Relaxed structures: Pt3Cu on amorphous HfSiO4

The learned potential PET-MAD made the oxide and the electrode by melting and quenching. DFT then relaxed the atoms toward forces of 0.1 eV/Å.

A periodic stack of oxide and electrode (Cu21Hf19O76Pt64Si19), relaxed in r2SCAN:
199
Lattice="10.5 0 0 0 10.5 0 0 0 27.2019" pbc="T T T"
O 7.069 6.883 0.21
O 6.705 2.108 0.453
Si 9.96 1.553 0.561
O 0.954 0.867 0.709
O 5.488 9.008 0.727
O 1.747 8.802 0.803
Si 6.821 8.139 1.202
O 8.253 8.919 1.17
Hf 5.617 0.634 1.34
O 0.193 6.21 1.281
O 3.764 6.382 1.3
Hf 10.092 8.091 1.266
O 5.754 4.687 1.616
O 3.6 0.632 1.914
O 9.129 1.498 1.927
O 8.772 4.457 2.024
Hf 7.1 3.402 2.199
Si 4.317 5.183 2.22
O 3.279 3.937 2.411
Hf 1.887 10.079 2.441
Si 9.862 5.522 2.49
O 6.881 0.116 2.685
O 5.444 2.184 2.716
O 6.56 7.614 2.721
O 10.43 9.544 2.695
O 9.063 6.953 2.898
Hf 3.604 2.209 3.278
Hf 8.721 0.023 3.459
O 2.683 8.724 3.593
O 0.274 5.16 3.747
O 4.541 5.767 3.702
Si 7.761 7.463 3.804
O 1.862 0.958 3.94
O 7.012 3.824 4.148
O 8.214 8.846 4.45
O 7.454 6.341 4.891
O 9.156 0.922 5.149
O 3.802 1.747 5.222
Si 2.664 8.301 5.166
Si 4.161 5.797 5.262
Si 6.923 4.874 5.35
Si 2.487 0.853 5.506
O 1.348 7.422 5.485
O 2.815 4.968 5.598
Hf 0.919 5.458 5.57
O 3.956 7.391 5.606
O 10.286 3.56 5.939
O 2.782 9.774 5.945
O 5.43 5.084 5.978
O 1.421 1.444 6.514
O 7.842 4.461 6.607
Hf 9.991 1.541 6.834
Si 9.375 4.308 7.088
O 10.216 5.678 7.235
Cu 8.738 9.12 7.253
Cu 6.147 9.473 7.834
Pt 7.214 7.176 8.043
O 9.4 3.109 8.185
Cu 3.186 9.71 8.162
Pt 4.504 7.457 8.476
Pt 0.286 10.19 8.612
Pt 5.728 5.017 8.822
Cu 1.771 7.786 9.032
Pt 8.101 0.229 9.094
Pt 6.775 2.534 9.162
Cu 3.043 5.417 9.306
Pt 4.139 2.906 9.51
Pt 9.457 8.059 9.455
Pt 5.245 0.446 9.65
Cu 0.304 5.768 9.718
Pt 2.401 0.824 10.025
Pt 1.513 3.391 9.957
Pt 6.577 8.539 10.168
Pt 9.219 3.469 10.345
Pt 7.953 5.976 10.288
Pt 3.697 8.924 10.554
Cu 10.289 1.143 10.738
Pt 4.948 6.444 10.97
Pt 0.972 9.237 11.104
Pt 6.226 3.949 11.3
Cu 7.467 1.54 11.44
Pt 2.16 6.741 11.429
Pt 8.639 9.654 11.64
Pt 3.359 4.332 11.769
Pt 9.9 7.098 11.912
Pt 4.577 1.88 11.985
Pt 0.593 4.627 12.167
Pt 5.836 9.969 12.258
Pt 1.786 2.157 12.455
Pt 7.045 7.426 12.567
Pt 8.304 4.925 12.708
Pt 2.994 10.271 12.802
Pt 9.466 2.521 12.921
Pt 4.114 7.777 13.109
Pt 0.18 0.119 13.298
Pt 5.342 5.358 13.392
Cu 6.655 2.915 13.618
Pt 1.386 8.113 13.681
Pt 7.864 0.504 13.841
Cu 2.565 5.683 13.934
Pt 9.02 8.508 14.163
Pt 3.758 3.266 14.26
Pt 4.993 0.805 14.422
Pt 10.293 6.022 14.379
Pt 1.073 3.53 14.653
Pt 6.207 8.817 14.746
Cu 2.197 1.093 14.963
Pt 7.377 6.343 15.005
Pt 8.69 3.922 15.24
Pt 3.445 9.1 15.326
Pt 9.852 1.482 15.482
Cu 4.569 6.735 15.55
Pt 5.704 4.356 15.838
Pt 0.542 9.539 15.785
Pt 6.993 1.859 15.986
Cu 1.862 7.032 16.008
Cu 3.033 4.686 16.301
Cu 8.175 9.903 16.317
Pt 4.124 2.117 16.619
Pt 9.318 7.432 16.602
Pt 0.38 4.903 16.73
Pt 5.439 10.131 16.948
Cu 1.416 2.462 16.963
Cu 6.526 7.784 17.072
Pt 2.548 10.448 17.425
Pt 7.904 5.183 17.45
Cu 3.725 8.063 17.629
Pt 9.224 2.885 17.779
Cu 4.849 5.763 17.901
Pt 10.335 0.466 18.034
Pt 0.905 8.406 18.139
Pt 6.245 3.211 18.239
Pt 2.294 6.061 18.384
Pt 7.561 0.866 18.532
Cu 8.734 9.059 18.588
O 6.742 6.448 18.662
Pt 3.536 3.745 18.795
Pt 10.092 6.186 18.834
Pt 4.618 1.155 19.016
Cu 0.851 3.894 19.037
Pt 1.948 1.66 19.291
O 7.073 8.715 19.838
Si 6.88 7.139 20.13
O 5.544 6.772 20.925
Hf 6.738 10.386 20.896
O 2.609 6.108 21.046
Hf 4.423 5.191 21.081
O 8.175 6.782 21.064
O 4.845 0.258 21.236
O 5.799 3.701 21.198
O 10.022 8.882 21.383
O 0.053 6.292 21.654
Si 9.447 7.425 21.8
O 7.385 1.536 21.961
O 2.425 9.992 21.993
Si 1.485 5.692 22.088
O 1.319 4.11 22.271
Si 3.688 0.428 22.358
O 0.344 1.491 22.427
Si 6.614 3.024 22.37
O 3.204 1.946 22.585
O 7.215 9.185 22.558
Hf 0.6 9.963 22.648
O 8.016 3.736 22.815
O 4.224 5.215 23.054
Hf 9.049 2.065 23.15
O 9.209 7.656 23.467
Hf 1.722 2.737 23.608
O 1.758 6.313 23.596
O 5.763 2.693 23.702
Si 7.662 8.309 23.816
O 4.292 10.436 23.82
O 9.497 0.101 23.928
O 6.913 6.955 24.223
O 1.058 9.028 24.392
O 10.119 3.071 24.548
Hf 3.476 5.48 24.8
O 7.768 1.497 24.933
O 2.446 3.862 25.026
Hf 0.496 7.052 25.04
O 2.13 0.994 25.054
Si 8.554 0.124 25.239
Si 3.679 0.394 25.236
O 7.738 9.236 25.202
Hf 6.136 2.668 25.64
O 5.165 4.431 25.747
O 10.008 5.449 25.66
Si 9.466 3.943 25.799
O 7.809 4.124 25.821
Hf 6.551 5.919 25.827
O 4.743 6.919 25.816
O 2.204 6.843 26.042
O 4.74 1.231 26.133
O 3.245 9.62 26.174
Hf 1.177 9.956 26.278
O 9.528 0.42 26.536
O 10.306 8.367 26.467
O 9.906 3.019 27.079
Hf 3.621 7.784 27.187

A periodic stack of oxide and electrode (Cu21Hf19O76Pt64Si19), relaxed in r2SCAN:
199
Lattice="10.5 0 0 0 10.5 0 0 0 26.9784" pbc="T T T"
O 8.862 0.679 0.248
O 2.582 10.092 0.298
O 5.214 0.485 0.359
O 1.423 3.994 0.38
O 1.754 7.237 0.374
O 3.833 5.012 0.528
O 3.581 2.316 0.617
O 7.473 8.512 0.828
Si 2.891 3.78 0.946
Hf 5.666 9.118 0.976
Hf 1.193 9.067 1.158
Hf 8.568 7.009 1.423
O 9.8 2.771 1.546
Si 9.542 1.188 1.615
O 9.504 5.185 1.787
O 0.396 0.364 2.005
O 6.077 3.445 1.987
O 6.963 6.021 2.136
Hf 5.017 1.872 2.168
O 4.523 8.248 2.363
O 9.994 8.084 2.532
O 6.193 0.156 2.596
O 3.117 3.466 2.571
O 8.622 0.994 2.93
Si 6.571 4.691 2.964
O 2.344 9.572 3.061
O 1.077 4.933 3.318
Hf 9.787 3.949 3.357
Si 7.453 0.084 3.622
Si 3.621 8.647 3.592
Si 2.074 3.793 3.786
O 7.838 4.107 3.774
O 7.921 9.033 3.773
O 1.063 2.465 3.947
O 5.356 5.024 4.03
Si 9.439 8.493 4.046
Hf 1.175 0.419 4.069
O 4.868 1.929 4.163
O 2.933 7.422 4.393
O 4.438 9.534 4.68
O 10.296 9.713 4.666
O 9.386 7.205 4.994
O 7.228 0.748 5.055
O 2.985 4.132 5.055
Si 4.469 4.739 5.339
O 10.044 4.335 5.383
O 2.337 0.259 5.635
Hf 5.817 1.801 5.892
Si 2.948 7.131 6.002
Si 3.666 9.953 6.06
O 4.193 6.093 6.221
Hf 10.141 5.964 6.325
O 5.152 3.688 6.368
O 1.52 6.561 6.421
O 3.339 8.528 6.789
O 4.695 0.428 6.855
Pt 8.026 2.113 7.915
Pt 8.08 4.801 8.019
Pt 10.38 3.484 8.081
Cu 3.989 3.869 8.115
Pt 10.33 0.801 8.339
Cu 7.95 7.351 8.504
Cu 5.712 8.395 8.599
Cu 5.531 0.496 8.715
Pt 5.767 5.855 8.714
Pt 7.921 10.048 8.688
Pt 10.177 8.649 8.774
Pt 2.112 2.203 8.943
Cu 10.09 6.001 9.084
Pt 6.11 3.101 9.201
Pt 1.931 4.841 9.329
Pt 1.951 10.022 9.285
Pt 1.762 7.446 9.793
Cu 8.392 4.724 10.5
Pt 3.986 8.799 10.472
Pt 10.464 3.32 10.625
Pt 9.335 0.819 10.721
Pt 3.94 0.922 10.676
Pt 3.838 3.511 10.704
Pt 3.866 6.15 10.651
Pt 6.695 8.956 10.828
Pt 6.643 1.143 10.932
Pt 8.963 7.508 10.924
Cu 1.377 1.171 11.088
Pt 6.507 6.312 11.1
Pt 0.523 5.853 11.56
Pt 0.471 9.173 11.6
Pt 6.3 3.717 11.717
Pt 8.552 2.677 12.617
Cu 5.281 10.231 12.666
Cu 8.615 5.341 12.815
Pt 4.877 7.686 12.776
Pt 2.71 10.162 12.816
Pt 2.854 4.88 12.863
Pt 8.128 10.381 12.868
Pt 2.678 2.293 13.008
Pt 2.28 7.479 13.045
Pt 0.412 3.781 13.136
Pt 0.108 0.951 13.216
Pt 7.5 7.828 13.219
Pt 10.15 7.418 13.49
Cu 6.437 1.648 13.618
Pt 6.108 5.565 13.701
Cu 4.847 3.416 13.81
Pt 0.997 9.381 14.698
Pt 4.216 1.066 14.792
Cu 3.799 6.282 14.846
Pt 7.336 3.612 14.936
Pt 3.964 8.912 14.922
Pt 6.533 9.932 15.007
Pt 1.448 5.354 15.07
Cu 1.643 1.471 15.235
Pt 9.789 2.69 15.253
Pt 9.328 5.338 15.27
Pt 9.135 0.029 15.399
Cu 3.216 3.563 15.493
Pt 8.696 7.916 15.604
Pt 6.036 7.372 15.724
Cu 2.018 7.531 16.076
Pt 5.361 4.88 16.231
Pt 5.539 2.333 16.68
Pt 2.39 9.839 17.009
Pt 8.143 1.893 17.064
Pt 1.197 3.62 17.104
Pt 0.026 8.815 17.197
Pt 4.941 10.265 17.204
Pt 0.283 1.149 17.379
Pt 3.027 1.806 17.41
Pt 7.801 6.044 17.385
Pt 0.228 6.132 17.459
Cu 4.076 7.901 17.498
Pt 2.945 5.649 17.563
Cu 9.326 3.999 17.732
Pt 6.558 8.364 18.094
Pt 8.488 10.006 18.118
Pt 6.835 3.817 18.458
Cu 5.425 6.078 18.462
Cu 4.273 3.75 18.619
Cu 1.883 7.781 18.666
Pt 6.523 1.036 18.837
Cu 9.058 7.591 18.951
O 0.303 1.063 20.04
O 1.181 8.876 20.186
O 4.614 3.018 20.535
O 10.202 3.751 20.453
O 7.805 4.911 20.725
O 9.963 6.463 20.698
Si 0.529 10.197 20.873
Si 0.42 2.408 21.018
O 2.037 2.636 21.085
Si 9.354 4.996 21.127
Hf 5.997 4.329 21.367
O 9.657 9.41 21.415
Si 3.553 2.349 21.567
O 3.843 0.784 21.843
Hf 0.649 7.649 21.829
O 4.815 5.779 21.88
O 2.64 8.107 22.172
O 1.358 10.414 22.283
O 10.19 1.864 22.355
O 1.488 5.886 22.645
O 9.594 4.908 22.748
O 3.911 3.204 22.924
O 7.091 0.129 22.959
O 6.781 3.861 23.079
Hf 3.479 6.539 23.112
O 7.45 7.782 23.059
Hf 8.641 9.366 23.111
Hf 3.313 9.854 23.083
O 1.228 3.434 23.504
Si 0.524 4.843 23.528
O 10.262 8.006 23.635
O 4.774 8.165 23.573
Hf 0.799 1.534 24.02
Si 6.276 7.815 24.18
Si 6.438 0.211 24.43
O 9.538 0.132 24.518
O 4.823 0.353 24.481
Si 3.701 3.498 24.517
O 2.246 0.058 24.587
O 3.455 5.121 24.657
O 2.375 7.401 24.821
Hf 6.681 4.388 24.941
O 6.188 6.352 24.889
O 6.771 9.177 25.037
O 2.664 2.42 25.146
O 0.336 5.331 25.058
O 7.322 1.309 25.272
O 5.098 3.268 25.317
O 10.073 2.286 25.539
Hf 0.42 7.45 25.545
Si 8.904 1.133 25.676
O 8.162 4.034 26.114
Hf 3.575 0.827 26.162
Hf 3.407 6.624 26.428
O 4.707 8.02 26.608
O 0.001 9.036 26.612
O 9.444 6.497 26.672
Hf 9.967 4.386 26.921

A periodic stack of oxide and electrode (Cu21Hf19O76Pt64Si19), relaxed in r2SCAN:
199
Lattice="10.5 0 0 0 10.5 0 0 0 27.0372" pbc="T T T"
Hf 1.004 2.547 0.28
O 3.104 5.882 0.317
O 9.585 2.324 0.407
Hf 10.349 6.944 0.808
Si 2.067 9.611 0.811
O 7.988 10.229 0.822
O 1.23 8.274 1.12
O 5.191 7.689 1.226
O 1.151 0.409 1.357
Si 5.007 9.298 1.351
O 8.772 7.678 1.477
O 3.451 9.604 1.646
O 7.352 3.15 1.844
Hf 4.187 6.182 1.881
O 2.041 2.968 1.951
O 0.175 5.391 2.027
O 4.557 4.014 2.124
Si 6.147 3.898 2.634
Hf 8.068 9.204 2.597
O 5.955 9.776 2.566
Si 3.365 2.957 2.807
O 6.318 5.534 2.802
Si 0.507 0.332 2.948
O 4.238 1.629 2.934
O 9.92 9.674 3.066
O 10.276 1.738 3.258
O 3.046 6.72 3.351
Si 10.36 5.442 3.603
Hf 8.481 2.376 3.745
O 7.616 0.637 3.813
O 8.744 5.261 3.79
O 1.793 0.018 3.86
O 7.489 7.696 3.905
O 6.289 3.111 4.034
Hf 5.543 0.735 4.118
Si 7.35 6.13 4.058
O 0.488 6.84 4.161
O 3.091 3.625 4.256
O 0.532 4.245 4.487
Si 2.047 6.99 4.612
O 4.313 9.81 4.638
Si 2.756 9.934 5.038
Si 1.946 4.13 5.304
O 2.277 8.392 5.342
O 6.702 5.478 5.381
O 8.329 2.813 5.61
O 2.324 5.726 5.67
O 5.396 1.662 5.943
Hf 6.444 3.664 6.235
O 2.699 0.478 6.253
O 1.963 3.14 6.562
O 4.533 3.911 6.822
Hf 3.726 2.018 7.072
Pt 10.291 7.563 7.518
Cu 2.153 6.276 7.643
Pt 8.789 3.013 7.698
Cu 5.355 8.379 7.694
Pt 9.159 0.225 7.755
Pt 8.257 5.725 7.766
Pt 7.92 8.372 7.981
Cu 0.776 2.456 8.145
Cu 4.424 5.027 8.391
Pt 1.088 10.114 8.417
Pt 0.224 4.973 8.746
Pt 3.652 9.842 8.986
Pt 6.596 3.959 9.082
Pt 5.042 1.638 9.356
Pt 6.377 6.723 9.433
Pt 3.778 7.253 9.384
Pt 7.683 1.336 9.556
Cu 2.41 1.494 9.699
Pt 1.141 7.42 9.657
Pt 6.233 9.571 9.717
Cu 2.495 5.172 10.037
Cu 10.336 1.274 10.11
Pt 9.096 6.612 10.121
Pt 9.147 9.385 10.145
Pt 9.023 3.568 10.272
Pt 1.582 9.703 10.946
Pt 1.077 3.422 10.981
Pt 4.857 5.217 11.105
Pt 3.855 2.797 11.357
Pt 6.619 2.753 11.535
Cu 7.434 5.24 11.526
Pt 4.218 0.011 11.604
Pt 4.999 7.906 11.651
Pt 7.659 7.947 11.908
Pt 7.192 0.174 11.959
Pt 2.439 7.375 11.954
Cu 1.828 1.336 12.134
Cu 9.953 5.237 12.076
Pt 10.279 7.791 12.22
Pt 9.903 0.029 12.37
Cu 9.108 2.413 12.607
Cu 2.757 4.983 12.669
Pt 6.203 6.293 13.5
Pt 2.331 9.635 13.519
Pt 5.445 3.793 13.605
Pt 5.314 1.123 13.705
Pt 0.591 3.852 13.787
Pt 6.066 9.068 13.801
Pt 2.958 2.748 13.883
Pt 8.138 4.397 13.897
Pt 1.05 6.526 14.186
Pt 3.911 7.434 14.226
Cu 8.706 7.073 14.329
Pt 0.686 1.153 14.37
Pt 8.217 0.262 14.492
Pt 10.454 9.049 14.683
Cu 3.813 5.024 15.14
Cu 6.968 2.43 15.356
Pt 9.424 2.606 15.465
Cu 6.392 4.817 15.827
Pt 9.927 5.195 15.792
Pt 6.381 7.421 15.802
Pt 4.552 2.518 15.893
Pt 2.585 0.406 15.999
Pt 2.261 8.344 16.049
Pt 6.07 10.461 16.101
Pt 1.843 3.023 16.403
Pt 1.889 5.744 16.634
Pt 8.429 9.085 16.685
Cu 0.101 0.053 16.786
Cu 0.024 7.59 16.847
Pt 4.152 6.836 17.306
Pt 8.179 1.167 17.367
Pt 8.369 6.522 17.397
Pt 4.121 9.449 17.55
Pt 8.317 3.893 17.651
Pt 3.866 4.272 17.807
Pt 10.419 2.307 18.014
Pt 6.047 2.751 18.075
Pt 3.743 1.495 18.154
Cu 0.095 5.005 18.33
Pt 6.176 5.42 18.283
Pt 6.348 8.135 18.266
Cu 6.146 0.196 18.629
Cu 1.986 3.144 19.09
O 1.056 5.529 20.068
O 0.497 8.539 20.152
Si 0.492 6.978 20.593
O 6.005 10.03 20.745
O 3.292 0.535 20.782
O 9.436 6.641 20.801
O 8.656 9.809 20.802
O 0.632 0.404 21.141
O 1.783 2.823 21.162
Si 10.229 9.561 21.206
O 3.997 8.491 21.43
Si 4.448 10.025 21.381
Si 1.979 1.229 21.484
Si 7.307 9.321 21.542
O 6.684 4.853 21.738
O 7.196 7.729 21.923
O 1.421 6.963 21.999
O 9.449 3.943 22.106
Hf 1.281 4.686 22.06
O 3.264 5.234 22.125
Hf 8.299 5.805 22.131
O 7.802 1.825 22.693
Hf 5.032 4.516 22.749
O 10.102 8.893 22.695
O 4.646 0.104 22.883
O 5.327 2.635 22.892
Hf 3.48 7.317 22.948
Si 8.995 2.757 23.13
O 7.08 9.796 23.106
O 2.218 1.15 23.156
O 10.277 1.82 23.415
O 10.351 5.785 23.405
O 5.225 6.425 23.502
O 2.178 8.911 23.6
Hf 6.254 1.146 23.713
O 1.627 3.661 23.873
Hf 0.585 7.676 23.914
Hf 6.568 7.937 24.032
Si 1.207 2.097 24.076
O 7.927 6.34 24.124
O 4.622 8.601 24.426
O 2.276 6.499 24.465
O 8.62 3.443 24.624
Hf 3.374 10.161 24.613
O 4.299 4.196 24.784
O 4.5 1.407 25.113
Hf 9.358 5.294 25.235
O 7.252 1.023 25.633
O 1.277 1.56 25.567
O 7.309 8.825 25.628
Hf 2.534 4.964 25.704
Si 4.476 2.886 25.81
O 10.265 7.104 25.771
O 0.657 4.435 26.307
O 2.441 9.748 26.302
Si 7.083 10.139 26.548
O 3.076 3.115 26.6
O 5.829 3.14 26.615
Hf 7.851 2.961 26.782
O 8.332 4.895 26.824
O 5.493 10.045 27.026

A periodic stack of oxide and electrode (Cu21Hf19O76Pt64Si19), relaxed in r2SCAN:
199
Lattice="10.5 0 0 0 10.5 0 0 0 26.8986" pbc="T T T"
O 8.535 2.481 0.092
Hf 4.33 2.103 0.285
O 2.279 10.157 0.333
Si 9.96 1.845 0.477
O 9.183 6.989 0.521
O 5.962 3.169 0.596
O 9.733 0.19 0.659
O 1.047 4.846 0.948
Si 7.479 3.255 1.061
O 7.971 4.741 1.305
O 5.397 0.673 1.447
Hf 0.328 6.665 1.419
O 5.997 7.612 1.431
O 2.934 2.252 1.633
O 8.431 8.95 1.815
Si 2.182 9.579 1.828
O 10.473 2.365 1.927
O 3.316 5.415 1.874
O 0.622 8.844 1.937
O 3.316 8.481 2.087
Si 9.734 9.822 2.112
Hf 7.721 6.561 2.158
Hf 1.823 3.616 2.324
O 7.577 2.191 2.454
Si 6.108 1.337 2.711
O 2.122 0.162 3.016
O 9.538 6.45 3.067
Hf 4.951 8.466 3.286
O 9.758 0.243 3.399
O 5.229 2.434 3.454
O 6.754 5.363 3.471
Si 3.179 5.747 3.48
O 1.567 6.189 3.577
O 6.407 0.087 3.739
O 0.397 3.775 3.798
O 6.95 7.907 3.768
Hf 9.429 2.298 3.868
O 3.189 4.192 3.989
O 4.238 6.797 4.043
O 3.991 9.671 4.526
Si 2.634 0.048 4.574
Hf 10.412 5.448 4.683
O 8.649 4.142 4.781
Si 7.24 5.021 4.941
O 2.864 1.565 5.153
Si 7.708 8.019 5.203
O 9.232 8.526 5.222
O 8.228 0.994 5.335
Hf 4.575 2.883 5.254
Si 6.754 0.293 5.355
O 0.136 1.778 5.362
O 1.412 9.8 5.359
O 7.778 6.426 5.701
O 6.117 4.22 5.794
Hf 9.994 10.323 5.811
O 6.847 9.25 5.924
O 5.67 1.277 6.053
O 0.728 4.684 6.276
Hf 1.545 2.776 6.545
O 3.332 3.673 6.59
Cu 1.531 9.098 7.266
Cu 6.154 4.543 7.784
Cu 3.682 4.895 7.995
Cu 0.752 5.26 8.076
Pt 3.815 9.57 8.111
Cu 5.589 1.231 8.178
Pt 10.206 0.063 8.358
Pt 5.237 6.963 8.405
Pt 2.105 1.118 8.472
Pt 2.567 7.161 8.52
Pt 10.318 2.802 8.826
Cu 7.82 7.173 8.79
Pt 10.425 7.721 8.784
Pt 6.277 9.335 8.88
Pt 7.569 2.844 9.089
Pt 2.276 3.46 9.631
Pt 9.16 5.046 9.632
Pt 4.932 3.128 9.825
Pt 1.786 9.329 9.98
Pt 8.595 9.347 9.96
Pt 6.556 5.365 10.106
Pt 4.032 0.671 10.311
Pt 3.908 5.68 10.4
Pt 1.123 5.837 10.43
Cu 6.583 0.874 10.488
Pt 4.274 8.408 10.54
Pt 9.129 1.326 10.734
Pt 1.326 1.443 11.148
Cu 6.774 8.011 11.148
Pt 9.356 7.142 11.2
Pt 7.826 3.607 11.642
Cu 10.412 3.767 11.585
Pt 0.057 9.667 11.846
Pt 2.524 7.311 12.184
Pt 2.495 4.392 12.262
Pt 5.179 4.297 12.395
Pt 5.197 9.911 12.43
Cu 2.628 9.967 12.423
Cu 5.014 6.915 12.533
Pt 7.911 10.183 12.48
Pt 3.544 1.902 12.715
Pt 7.425 6.037 12.671
Pt 6.21 1.879 12.872
Pt 0.364 5.969 13.153
Cu 9.136 2.12 13.252
Pt 1.095 2.649 13.57
Pt 9.165 8.053 13.644
Pt 6.593 8.275 14.121
Pt 1.275 8.581 14.114
Cu 9.987 10.461 14.126
Pt 7.423 3.784 14.315
Pt 3.945 8.435 14.39
Pt 2.748 5.712 14.528
Cu 4.486 3.244 14.72
Pt 4.928 0.556 14.842
Pt 5.427 5.669 14.759
Pt 2.27 0.717 14.897
Pt 7.61 0.853 14.934
Pt 10.007 4.3 15.053
Cu 7.957 6.216 15.131
Pt 10.338 1.744 15.701
Pt 10.35 6.92 15.669
Cu 1.96 3.611 15.843
Pt 8.462 9.113 16.021
Pt 2.397 7.566 16.42
Pt 0.584 9.688 16.461
Pt 5.824 9.178 16.588
Pt 8.215 3.003 16.769
Pt 5.876 3.87 16.86
Pt 3.858 2.02 16.97
Pt 3.312 9.924 16.982
Pt 3.712 5.376 17.098
Pt 6.346 6.497 17.107
Pt 6.375 1.227 17.26
Pt 8.847 5.499 17.432
Pt 1.033 5.696 17.699
Pt 1.501 1.27 17.849
Pt 9.269 0.728 17.912
Pt 10.386 3.376 18.009
Cu 4.322 7.721 17.983
Pt 9.81 7.892 17.988
Cu 2.319 3.625 18.312
Cu 7.58 9.314 18.321
Cu 4.593 3.625 18.909
Cu 0.13 1.885 19.951
O 9.761 7.984 20.108
O 7.546 9.436 20.407
O 5.931 1.036 20.489
O 4.155 3.021 20.696
Si 8.979 9.099 21.047
Si 6.324 10.173 21.247
O 5.127 9.088 21.323
Si 5.468 2.326 21.372
O 0.909 2.906 21.438
O 10.143 5.553 21.435
Si 10.315 7.113 21.422
O 9.917 10.276 21.548
O 6.685 3.32 21.729
O 1.093 7.895 21.938
O 2.344 0.44 22.088
Hf 2.71 2.382 22.129
O 8.977 7.894 22.264
O 2.491 4.758 22.497
O 3.874 7.102 22.529
Si 4.939 8.304 22.744
O 6.92 10.483 22.707
O 4.765 1.825 22.782
Hf 0.451 4.359 22.827
Hf 0.98 9.789 22.75
O 6.342 7.662 23.206
Si 3.568 5.687 23.254
Hf 6.635 3.983 23.585
O 4.899 4.883 23.606
O 4.476 9.429 23.841
O 9.888 3.052 23.921
O 8.031 5.309 23.933
O 1.863 2.73 23.961
O 0.335 6.13 24.107
Hf 8.032 7.229 24.064
O 0.435 0.496 24.236
Hf 5.96 0.647 24.358
O 1.75 8.582 24.446
Si 0.498 2.065 24.588
O 6.615 2.444 24.73
O 2.843 6.156 24.695
Si 1.398 7.031 24.886
O 9.309 8.468 25.023
O 4.233 0.843 25.57
Hf 3.221 9.612 25.553
O 7.093 10.286 25.734
O 6.973 7.571 25.926
O 0.517 2.151 26.217
O 3.374 3.626 26.263
O 4.403 8.375 26.368
O 5.019 5.885 26.544
O 1.49 7.023 26.528
Hf 8.33 9.058 26.568
Hf 3.116 5.409 26.75
Si 5.58 7.353 26.768
